Relaxed crystal structures

LiBaF3 (P63/mmc), relaxed in r2SCAN:
{"group": "P6_3/mmc", "cell": {"a": 5.629, "c": 9.216}, "sites": [["Ba", "2a", 0, 0, 0], ["Ba", "2c", "1/3", "2/3", 0.25], ["Li", "4f", "1/3", "2/3", 0.6181], ["F", "6g", 0.5, 0, 0], ["F", "6h", 0.8309, 0.6618, 0.25]]}

Ba2MgF6 (P63mc), relaxed in r2SCAN:
{"group": "P6_3mc", "cell": {"a": 5.773, "c": 9.049}, "sites": [["Ba", "2a", 0, 0, 0.49], ["Ba", "2b", "1/3", "2/3", 0.2485], ["Mg", "2b", "1/3", "2/3", 0.6434], ["F", "6c", 0.4903, -0.4903, 0.5112], ["F", "6c", 0.1618, -0.1618, 0.747]]}

LiBaF3 (P63/mmc), relaxed in r2SCAN:
{"group": "P6_3/mmc", "cell": {"a": 5.62, "c": 4.633}, "sites": [["Ba", "2d", "1/3", "2/3", 0.75], ["Li", "2a", 0, 0, 0], ["F", "6h", 0.164, 0.328, 0.25]]}

NaBaF3 (Pm-3m), relaxed in PBE:
{"group": "Pm-3m", "cell": {"a": 4.272}, "sites": [["Ba", "1a", 0, 0, 0], ["Na", "1b", 0.5, 0.5, 0.5], ["F", "3c", 0, 0.5, 0.5]]}

BaZrF6 (R-3m), relaxed in r2SCAN:
{"group": "R-3m", "cell": {"a": 7.548, "c": 7.551}, "sites": [["Ba", "3a", 0, 0, 0], ["Zr", "3b", 0, 0, 0.5], ["F", "18h", 0.1206, -0.1206, 0.6655]]}
